Relaxed crystal structures

HfMo2O6 (R32), relaxed in r2SCAN:
{"group": "R32", "cell": {"a": 4.995, "c": 16.2}, "sites": [["Hf", "3a", 0, 0, 0], ["Mo", "6c", 0, 0, 0.1731], ["O", "18f", 0.0139, 0.631, 0.5773]]}

HfMo2O6 (P21/c), relaxed in r2SCAN:
{"group": "P2_1/c", "cell": {"a": 8.799, "b": 4.864, "c": 5.691, "beta": 121.85}, "sites": [["Hf", "2b", 0.5, 0, 0], ["Mo", "4e", 0.1461, 0.9915, 0.0186], ["O", "4e", 0.0712, 0.2239, 0.2316], ["O", "4e", 0.2516, 0.7064, 0.3136], ["O", "4e", 0.3927, 0.1841, 0.2104]]}

HfMo2O6 (Pbcn), relaxed in r2SCAN:
{"group": "Pbcn", "cell": {"a": 4.819, "b": 5.708, "c": 14.911}, "sites": [["Hf", "4c", 0, 0.5819, 0.25], ["Mo", "8d", 0.9928, 0.9009, 0.0735], ["O", "8d", 0.2451, 0.1592, 0.032], ["O", "8d", 0.7284, 0.1279, 0.1303], ["O", "8d", 0.2119, 0.8743, 0.1917]]}

HfMo2O6 (P21/c), relaxed in r2SCAN:
{"group": "P2_1/c", "cell": {"a": 5.056, "b": 14.415, "c": 5.661, "beta": 94.69}, "sites": [["Hf", "4e", 0.2669, 0.0019, 0.1636], ["Mo", "4e", 0.8105, 0.171, 0.3684], ["Mo", "4e", 0.2462, 0.1647, 0.616], ["O", "4e", 0.4531, 0.0968, 0.3826], ["O", "4e", 0.9376, 0.0805, 0.6196], ["O", "4e", 0.9197, 0.082, 0.122], ["O", "4e", 0.4034, 0.075, 0.8732], ["O", "4e", 0.6349, 0.2627, 0.1219], ["O", "4e", 0.1272, 0.2473, 0.8489]]}

HfMo2O6 (P21/c), relaxed in r2SCAN:
{"group": "P2_1/c", "cell": {"a": 14.851, "b": 4.858, "c": 5.683, "beta": 90.22}, "sites": [["Hf", "4e", 0.4124, 0.0055, 0.6774], ["Mo", "4e", 0.0867, 0.0096, 0.1527], ["Mo", "4e", 0.2344, 0.9929, 0.3524], ["O", "4e", 0.0342, 0.2947, 0.3592], ["O", "4e", 0.1269, 0.7705, 0.4195], ["O", "4e", 0.1954, 0.234, 0.0838], ["O", "4e", 0.2914, 0.7207, 0.1324], ["O", "4e", 0.3543, 0.1995, 0.3754], ["O", "4e", 0.473, 0.7339, 0.9]]}

HfMo2O6 (P21/c), relaxed in r2SCAN:
{"group": "P2_1/c", "cell": {"a": 29.647, "b": 4.87, "c": 5.675, "beta": 90.08}, "sites": [["Hf", "4e", 0.3675, 0.0038, 0.1819], ["Hf", "4e", 0.4554, 0.9959, 0.8234], ["Mo", "4e", 0.0435, 0.0078, 0.1533], ["Mo", "4e", 0.1176, 0.992, 0.352], ["Mo", "4e", 0.2045, 0.0093, 0.6572], ["Mo", "4e", 0.2784, 0.9934, 0.8568], ["O", "4e", 0.0176, 0.3006, 0.3552], ["O", "4e", 0.0625, 0.7797, 0.4289], ["O", "4e", 0.0984, 0.2206, 0.077], ["O", "4e", 0.1436, 0.7014, 0.1487], ["O", "4e", 0.1784, 0.298, 0.8619], ["O", "4e", 0.2244, 0.7723, 0.9252], ["O", "4e", 0.259, 0.233, 0.5875], ["O", "4e", 0.3068, 0.721, 0.6362], ["O", "4e", 0.3386, 0.1985, 0.8789], ["O", "4e", 0.3983, 0.7361, 0.4054], ["O", "4e", 0.4251, 0.2739, 0.6077], ["O", "4e", 0.4869, 0.7239, 0.6089]]}

HfMo2O6 (P21), relaxed in r2SCAN:
{"group": "P2_1", "cell": {"a": 17.613, "b": 4.888, "c": 5.66, "beta": 121.37}, "sites": [["Hf", "2a", 0.7383, 0.01, 0.222], ["Hf", "2a", 0.9219, 0.9488, 0.2678], ["Mo", "2a", 0.0971, -0.0345, 0.24], ["Mo", "2a", 0.2461, 0.9924, 0.258], ["Mo", "2a", 0.4268, 0.007, 0.2379], ["Mo", "2a", 0.5723, 0.9884, 0.2717], ["O", "2a", 0.2081, 0.1974, 0.4715], ["O", "2a", 0.1345, 0.762, 0.0245], ["O", "2a", 0.535, 0.2205, 0.4834], ["O", "2a", 0.4633, 0.7792, 0.0171], ["O", "2a", 0.3723, 0.2022, 0.4419], ["O", "2a", 0.3049, 0.8207, 0.0561], ["O", "2a", 0.6952, 0.1931, 0.4658], ["O", "2a", 0.6212, 0.7947, 0.0539], ["O", "2a", 0.8644, 0.1771, 0.4606], ["O", "2a", 0.7947, 0.7847, 0.0401], ["O", "2a", 0.0404, 0.1476, 0.4467], ["O", "2a", 0.968, 0.7587, 0.041]]}

HfMo2O6 (P21/c), relaxed in r2SCAN+rVV10:
{"group": "P2_1/c", "cell": {"a": 29.569, "b": 4.864, "c": 5.658, "beta": 90.08}, "sites": [["Hf", "4e", 0.3677, 0.0039, 0.1852], ["Hf", "4e", 0.4554, 0.9953, 0.8221], ["Mo", "4e", 0.0435, 0.0078, 0.1536], ["Mo", "4e", 0.1177, 0.992, 0.3526], ["Mo", "4e", 0.2046, 0.0093, 0.6582], ["Mo", "4e", 0.2787, 0.9932, 0.8581], ["O", "4e", 0.0177, 0.3012, 0.3549], ["O", "4e", 0.0625, 0.78, 0.4298], ["O", "4e", 0.0986, 0.2205, 0.0771], ["O", "4e", 0.1437, 0.7012, 0.1497], ["O", "4e", 0.1785, 0.298, 0.8628], ["O", "4e", 0.2246, 0.7716, -0.0738], ["O", "4e", 0.2592, 0.2339, 0.5891], ["O", "4e", 0.3071, 0.7219, 0.6369], ["O", "4e", 0.3389, 0.1975, 0.8808], ["O", "4e", 0.3987, 0.7382, 0.41], ["O", "4e", 0.4251, 0.2733, 0.6066], ["O", "4e", 0.4871, 0.7754, 0.1077]]}
